Relaxed structures: F-43m CdS(110) on I-42d CuInSe2(101)

3 cells of CdS(110) on 2 of CuInSe2(101), with [001] along [010]; the film is strained by +4.3% and −1.3% in the plane and −1.1% along its normal. The learned potential PET-MAD placed the film on the substrate, for up to three pairs of terminations. DFT then relaxed up to 6 Å on each side of the interface, with the rest of the substrate held and the rest of the film rigid, and the same atoms of each slab alone.

The interface (33 Cd, 20 Cu, 20 In, 33 S and 40 Se atoms), relaxed in r2SCAN+rVV10:
146
Lattice="5.7861 0 0 0 12.9748 0 0 0 60.48" pbc="T T F"
Se 1.385 5.8 6.62
Se 4.278 12.288 6.62
Se 4.601 3.359 7.788
Se 1.708 9.846 7.788
In 3.33 1.174 7.996
In 0.437 7.661 7.996
In 2.916 5.156 8.562
In 0.023 11.643 8.562
Se 1.32 0.78 9.523
Se 4.214 7.267 9.523
Cu 5.642 2.715 9.845
Cu 2.749 9.202 9.845
Se 1.292 4.567 10.557
Se 4.185 11.055 10.557
Cu 2.911 0.029 11.186
Cu 0.018 6.517 11.186
Se 4.328 1.921 11.714
Se 1.435 8.408 11.714
In 2.893 3.944 12.509
In 0 10.431 12.509
Se 4.514 5.888 13.156
Se 1.621 12.376 13.156
In 0 1.345 13.803
In 2.893 7.833 13.803
Se 1.446 3.368 14.607
Se 4.34 9.855 14.607
Cu 0 5.234 15.098
Cu 2.893 11.721 15.098
Se 4.165 0.691 15.745
Se 1.272 7.178 15.745
Cu 2.893 2.635 16.393
Cu 0 9.123 16.393
Se 4.34 4.502 16.884
Se 1.446 10.989 16.884
In 0 0.037 17.687
In 2.893 6.524 17.687
Se 1.621 1.981 18.335
Se 4.514 8.469 18.335
In 0 3.926 18.982
In 2.893 10.413 18.982
Se 1.446 5.948 19.786
Se 4.34 12.435 19.786
Cu 2.893 1.327 20.277
Cu 0 7.814 20.277
Se 4.165 3.271 20.924
Se 1.272 9.759 20.924
Cu 2.893 5.216 21.572
Cu 0 11.703 21.572
Se 1.446 0.595 22.063
Se 4.34 7.082 22.063
In 0 2.617 22.866
In 2.893 9.104 22.866
Se 1.621 4.561 23.514
Se 4.514 11.049 23.514
In 2.893 0.018 24.161
In 0 6.506 24.161
Se 4.34 2.041 24.965
Se 1.446 8.528 24.965
Cu 2.893 3.907 25.456
Cu 0 10.395 25.456
Se 4.165 5.851 26.103
Se 1.272 12.339 26.103
Cu 2.925 7.834 26.744
Cu 5.706 1.235 26.794
Se 1.461 3.086 27.175
Se 4.332 9.695 27.277
In 0.094 5.156 27.901
In 2.874 11.706 28.113
Se 1.452 7.228 28.572
Se 4.637 0.581 28.852
In 3.026 2.587 29.186
In 5.582 9.106 29.516
Se 4.497 4.586 29.999
Cu 3.132 6.454 29.976
Se 1.279 11.228 30.185
Cu 0.233 0.291 30.972
Se 3.695 8.357 31.226
Se 1.872 2.095 31.398
Cu 0.318 3.782 31.627
Cu 1.768 9.572 31.795
S 5.322 0.262 33.142
Cd 3.947 2.453 33.187
Cd 4.585 7.017 33.341
S 0.378 9.094 33.434
S 5.403 4.655 33.502
Cd 4.507 10.929 33.637
Cd 1.211 0.38 35.094
Cd 1.393 4.707 35.311
S 2.868 6.834 35.29
S 2.636 2.485 35.357
S 2.745 11.244 35.38
Cd 1.591 8.987 35.629
S 5.69 0.386 37.327
Cd 4.248 2.507 37.341
S 5.662 4.659 37.39
Cd 4.298 6.795 37.393
S 5.601 9.022 37.423
Cd 4.297 11.254 37.411
Cd 1.377 0.363 39.423
S 2.756 2.525 39.422
Cd 1.377 4.687 39.423
S 2.756 6.85 39.422
Cd 1.377 9.012 39.423
S 2.756 11.175 39.422
S 5.649 0.363 41.472
Cd 4.27 2.525 41.473
S 5.649 4.688 41.472
Cd 4.27 6.85 41.473
S 5.649 9.013 41.472
Cd 4.27 11.175 41.473
Cd 1.377 0.363 43.523
S 2.756 2.525 43.522
Cd 1.377 4.687 43.523
S 2.756 6.85 43.522
Cd 1.377 9.012 43.523
S 2.756 11.175 43.522
S 5.649 0.363 45.572
Cd 4.27 2.525 45.573
S 5.649 4.688 45.572
Cd 4.27 6.85 45.573
S 5.649 9.013 45.572
Cd 4.27 11.175 45.573
Cd 1.377 0.363 47.623
S 2.756 2.525 47.622
Cd 1.377 4.687 47.623
S 2.756 6.85 47.622
Cd 1.377 9.012 47.623
S 2.756 11.175 47.622
Cd 4.31 2.536 49.618
Cd 4.31 6.861 49.618
Cd 4.31 11.186 49.618
S 5.685 0.374 49.694
S 5.685 4.699 49.694
S 5.685 9.023 49.694
S 2.779 2.546 51.672
S 2.779 6.871 51.672
S 2.779 11.196 51.672
Cd 1.413 0.384 51.807
Cd 1.413 4.709 51.807
Cd 1.413 9.034 51.807
Cd 4.71 2.551 53.271
Cd 4.71 6.875 53.271
Cd 4.71 11.2 53.271
S 5.765 0.387 53.869
S 5.765 4.712 53.869
S 5.765 9.037 53.869

The strained slab of F-43m CdS(110) alone (33 Cd and 33 S atoms), relaxed in r2SCAN+rVV10:
66
Lattice="5.7861 0 0 0 12.9748 0 0 0 34.56" pbc="T T F"
S 5.754 0.373 6.934
S 5.753 4.697 6.934
S 5.753 9.023 6.934
Cd 4.699 2.536 7.531
Cd 4.7 6.861 7.532
Cd 4.699 11.187 7.531
Cd 1.403 0.37 8.997
Cd 1.403 4.694 8.998
Cd 1.403 9.019 8.997
S 2.769 2.532 9.132
S 2.768 6.856 9.131
S 2.768 11.182 9.132
S 5.676 0.36 11.109
S 5.675 4.685 11.109
S 5.675 9.01 11.108
Cd 4.301 2.521 11.184
Cd 4.3 6.846 11.183
Cd 4.301 11.172 11.184
Cd 1.367 0.348 13.181
S 2.746 2.511 13.179
Cd 1.367 4.673 13.181
S 2.746 6.836 13.179
Cd 1.367 8.998 13.181
S 2.746 11.161 13.179
S 5.639 0.349 15.229
Cd 4.26 2.511 15.23
S 5.639 4.673 15.229
Cd 4.26 6.836 15.23
S 5.639 8.998 15.229
Cd 4.26 11.161 15.23
Cd 1.367 0.348 17.28
S 2.746 2.511 17.279
Cd 1.367 4.673 17.28
S 2.746 6.836 17.279
Cd 1.367 8.998 17.28
S 2.746 11.161 17.279
S 5.639 0.349 19.329
Cd 4.26 2.511 19.33
S 5.639 4.673 19.329
Cd 4.26 6.836 19.33
S 5.639 8.998 19.329
Cd 4.26 11.161 19.33
Cd 1.367 0.348 21.38
S 2.746 2.511 21.379
Cd 1.367 4.673 21.38
S 2.746 6.836 21.379
Cd 1.367 8.998 21.38
S 2.746 11.161 21.379
Cd 4.3 2.521 23.375
Cd 4.3 6.846 23.375
Cd 4.3 11.171 23.375
S 5.675 0.359 23.451
S 5.675 4.684 23.451
S 5.675 9.009 23.451
S 2.769 2.532 25.429
S 2.769 6.857 25.429
S 2.769 11.182 25.429
Cd 1.403 0.369 25.564
Cd 1.403 4.694 25.564
Cd 1.403 9.019 25.564
Cd 4.7 2.536 27.029
Cd 4.7 6.861 27.029
Cd 4.7 11.186 27.029
S 5.755 0.373 27.626
S 5.755 4.698 27.626
S 5.755 9.023 27.626

The interface (33 Cd, 20 Cu, 20 In, 33 S and 40 Se atoms), relaxed in r2SCAN+rVV10:
146
Lattice="5.7861 0 0 0 12.9748 0 0 0 60.48" pbc="T T F"
Se 1.609 2.059 6.59
Se 4.502 8.546 6.59
Cu 0.001 0.68 7.364
Cu 2.894 7.167 7.364
Cu 0.295 3.376 7.958
Cu 3.188 9.863 7.958
Se 1.304 5.729 8.138
Se 4.197 12.217 8.138
In 2.775 1.387 8.782
In 5.669 7.874 8.782
Se 4.431 3.284 9.596
Se 1.538 9.772 9.596
In 2.871 5.309 10.186
In 5.764 11.796 10.186
Se 1.455 0.802 10.988
Se 4.348 7.289 10.988
Cu 0 2.654 11.48
Cu 2.893 9.141 11.48
Se 1.272 4.598 12.127
Se 4.165 11.085 12.127
Cu 2.893 0.055 12.774
Cu 0 6.542 12.774
Se 4.34 1.922 13.266
Se 1.446 8.409 13.266
In 2.893 3.944 14.069
In 0 10.431 14.069
Se 4.514 5.888 14.717
Se 1.621 12.376 14.717
In 0 1.345 15.364
In 2.893 7.833 15.364
Se 1.446 3.368 16.168
Se 4.34 9.855 16.168
Cu 0 5.234 16.659
Cu 2.893 11.721 16.659
Se 4.165 0.691 17.306
Se 1.272 7.178 17.306
Cu 2.893 2.635 17.953
Cu 0 9.123 17.953
Se 4.34 4.502 18.444
Se 1.446 10.989 18.444
In 0 0.037 19.248
In 2.893 6.524 19.248
Se 1.621 1.981 19.895
Se 4.514 8.469 19.895
In 0 3.926 20.543
In 2.893 10.413 20.543
Se 1.446 5.948 21.347
Se 4.34 12.435 21.347
Cu 2.893 1.327 21.838
Cu 0 7.814 21.838
Se 4.165 3.271 22.485
Se 1.272 9.759 22.485
Cu 2.893 5.216 23.132
Cu 0 11.703 23.132
Se 1.446 0.595 23.623
Se 4.34 7.082 23.623
In 0 2.617 24.427
In 2.893 9.104 24.427
Se 1.621 4.561 25.074
Se 4.514 11.049 25.074
In 2.893 0.018 25.722
In 0 6.506 25.722
Se 4.329 2.057 26.486
Se 1.487 8.475 26.573
Cu 2.88 3.901 27.007
Cu 0.02 10.338 26.98
Se 1.246 12.32 27.619
Se 4.153 5.829 27.682
Cu 0.054 1.385 28.212
Cu 2.843 7.7 28.453
Se 4.318 9.598 28.736
Se 1.559 3.146 28.852
In 3.01 11.785 29.455
In 5.756 5.033 29.563
Se 4.586 0.694 30.102
Se 1.484 6.984 30.471
In 0.046 9.19 30.764
In 2.638 2.11 31.146
Se 3.981 4.596 31.534
Se 2.013 10.653 31.552
Cd 0.855 1.852 33.191
Cd 0.836 6.688 33.173
S 5.123 8.768 33.214
S 5.353 4.364 33.316
S 4.829 0.161 33.435
Cd 0.46 11.154 33.663
S 2.264 6.567 35.249
Cd 3.637 4.391 35.319
Cd 3.534 8.794 35.254
S 2.161 2.337 35.399
Cd 3.543 0.187 35.533
S 2.208 10.939 35.484
Cd 0.746 6.605 37.349
S 5.061 8.709 37.341
Cd 0.671 2.296 37.43
S 5.107 4.469 37.393
S 5.15 0.104 37.494
Cd 0.64 10.862 37.463
Cd 3.591 0.099 39.456
S 2.212 2.262 39.454
Cd 3.591 4.424 39.456
S 2.212 6.587 39.454
Cd 3.591 8.749 39.456
S 2.212 10.912 39.454
S 5.105 0.099 41.504
Cd 0.698 2.261 41.506
S 5.105 4.424 41.504
Cd 0.698 6.586 41.506
S 5.105 8.749 41.504
Cd 0.698 10.911 41.506
Cd 3.591 0.099 43.556
S 2.212 2.262 43.554
Cd 3.591 4.424 43.556
S 2.212 6.587 43.554
Cd 3.591 8.749 43.556
S 2.212 10.912 43.554
S 5.105 0.099 45.604
Cd 0.698 2.261 45.606
S 5.105 4.424 45.604
Cd 0.698 6.586 45.606
S 5.105 8.749 45.604
Cd 0.698 10.911 45.606
Cd 3.591 0.099 47.656
S 2.212 2.262 47.654
Cd 3.591 4.424 47.656
S 2.212 6.587 47.654
Cd 3.591 8.749 47.656
S 2.212 10.912 47.654
S 5.069 0.11 49.727
Cd 0.658 2.272 49.651
S 5.069 4.435 49.727
Cd 0.658 6.597 49.651
S 5.069 8.76 49.727
Cd 0.658 10.922 49.651
S 2.189 2.283 51.704
S 2.189 6.608 51.704
S 2.189 10.932 51.704
Cd 3.555 0.12 51.839
Cd 3.555 4.445 51.839
Cd 3.555 8.77 51.839
Cd 0.258 2.287 53.304
Cd 0.258 6.612 53.304
Cd 0.258 10.937 53.304
S 4.989 0.123 53.901
S 4.989 4.448 53.901
S 4.989 8.773 53.901
